Relaxed surfaces of SrLi2Bi2 (P4/nmm)

Miller indices refer to the conventional cell with roughly a = 4.8 Å, c = 12.3 Å. A slab's termination, or an adsorbate's site, needn't be the most stable one. Unless it was free, the lattice is the bulk crystal's, which may come from another functional.

A (001) slab (4 Bi, 4 Li and 2 Sr atoms), relaxed in r2SCAN with the first 3 atoms held:
10
Lattice="4.7063 0 0 0 4.7063 0 0 0 26.141" pbc="T T F"
Bi 1.177 1.177 12.305
Sr 3.53 3.53 13.526
Li 1.177 1.177 14.996
Sr 1.177 1.177 8.249
Bi 3.53 3.53 8.851
Li 3.53 1.177 10.709
Li 1.177 3.53 10.709
Bi 3.53 1.177 16.687
Bi 1.177 3.53 16.687
Li 3.53 3.53 18.362

A (112) slab (16 Bi, 16 Li and 8 Sr atoms), relaxed in r2SCAN:
40
Lattice="6.6557 0 0 0 13.907 0 0 0 25.4681" pbc="T T F"
Li 0 5.931 7.634
Bi 0 13.054 7.755
Bi 1.823 3.809 8.301
Bi 4.833 3.809 8.301
Sr 3.328 0.313 8.41
Li 1.453 10.755 8.409
Li 5.203 10.755 8.409
Li 0 1.626 8.722
Sr 3.328 7.181 8.735
Bi 0 8.331 8.852
Bi 3.328 11.413 10.507
Li 3.328 4.476 10.714
Bi 1.654 2.234 11.239
Bi 5.002 2.234 11.239
Li 1.627 9.12 11.212
Li 5.029 9.12 11.212
Sr 0 12.613 11.224
Sr 0 5.791 11.368
Li 3.328 13.78 11.909
Bi 3.328 6.849 12.031
Bi 0 9.816 13.437
Li 0 2.885 13.559
Sr 3.328 10.874 14.1
Bi 1.674 0.525 14.229
Bi 4.982 0.525 14.229
Sr 3.328 4.053 14.244
Li 1.701 7.545 14.257
Li 4.955 7.545 14.257
Li 0 12.189 14.754
Bi 0 5.253 14.961
Bi 3.328 8.334 16.616
Li 3.328 1.132 16.746
Sr 0 9.484 16.733
Sr 0 2.445 17.059
Li 1.875 5.91 17.059
Li 4.781 5.91 17.059
Bi 1.505 12.857 17.167
Bi 5.151 12.857 17.167
Bi 3.328 3.612 17.713
Li 3.328 10.735 17.834

A (110) slab (16 Bi, 16 Li and 8 Sr atoms), relaxed in r2SCAN:
40
Lattice="6.6557 0 0 0 12.2109 0 0 0 28.7113" pbc="T T F"
Bi 3.328 1.986 7.722
Li 3.328 4.672 7.678
Sr 0 3.036 8.032
Bi 1.493 6.205 9.291
Bi 5.163 6.205 9.291
Li 1.896 0.225 9.467
Li 4.76 0.225 9.467
Li 3.328 7.887 10.709
Bi 3.328 10.539 10.997
Bi 0 1.678 11.077
Sr 3.328 3.085 11.088
Li 0 4.416 11.101
Sr 0 9.188 11.149
Bi 1.676 6.14 12.619
Bi 4.98 6.14 12.619
Li 1.685 -0.001 12.703
Li 4.971 -0.001 12.703
Li 3.328 4.442 14.334
Sr 3.328 9.292 14.288
Bi 0 10.473 14.349
Bi 3.328 1.738 14.363
Sr 0 2.919 14.424
Li 0 7.769 14.377
Li 1.643 0.001 16.008
Li 5.013 0.001 16.008
Bi 1.652 6.07 16.092
Bi 5.004 6.07 16.092
Sr 3.328 3.023 17.562
Li 3.328 7.795 17.61
Sr 0 9.126 17.623
Bi 3.328 10.533 17.634
Bi 0 1.672 17.714
Li 0 4.324 18.003
Li 1.432 11.986 19.245
Li 5.224 11.986 19.245
Bi 1.835 6.006 19.42
Bi 4.821 6.006 19.42
Sr 3.328 9.175 20.679
Li 0 7.539 21.033
Bi 0 10.225 20.989

A (111) slab (16 Bi, 16 Li and 8 Sr atoms), relaxed in r2SCAN:
40
Lattice="6.6557 0 0 3.3278 12.6563 0 0 0 28.2429" pbc="T T F"
Li 5.115 11.613 7.964
Li 6.657 6.901 8.108
Bi 6.647 9.512 8.778
Sr 3.296 8.432 8.897
Bi 1.853 4.998 9.216
Bi 4.861 4.943 9.25
Bi 0.084 0.229 9.68
Li 6.742 2.902 10.054
Sr 3.413 1.609 10.233
Li 5.051 10.828 10.929
Li 8.302 10.889 10.859
Li 3.336 6.182 11.45
Sr 6.666 7.585 11.732
Bi 3.336 8.795 12.182
Bi 5.041 4.106 12.422
Bi 1.67 4.115 12.455
Bi 6.682 12.129 12.953
Sr 6.684 0.627 13.17
Li 3.347 2.066 13.733
Li 5.017 10.047 14.12
Li 8.294 10.016 14.123
Li 6.637 5.341 14.51
Sr 3.299 6.78 15.072
Bi 6.629 7.934 15.29
Bi 1.657 3.291 15.788
Bi 4.943 3.3 15.821
Bi 3.32 11.267 16.061
Sr 6.645 12.478 16.511
Li 6.648 1.224 16.793
Li 8.261 9.234 17.314
Li 5.009 9.174 17.384
Sr 6.571 5.798 18.01
Li 3.241 4.505 18.189
Bi 3.244 7.178 18.563
Bi 1.474 2.408 19.027
Bi 5.123 2.463 18.993
Sr 3.36 11.63 19.346
Bi 6.665 10.551 19.465
Li 3.326 0.505 20.135
Li 8.196 8.45 20.279
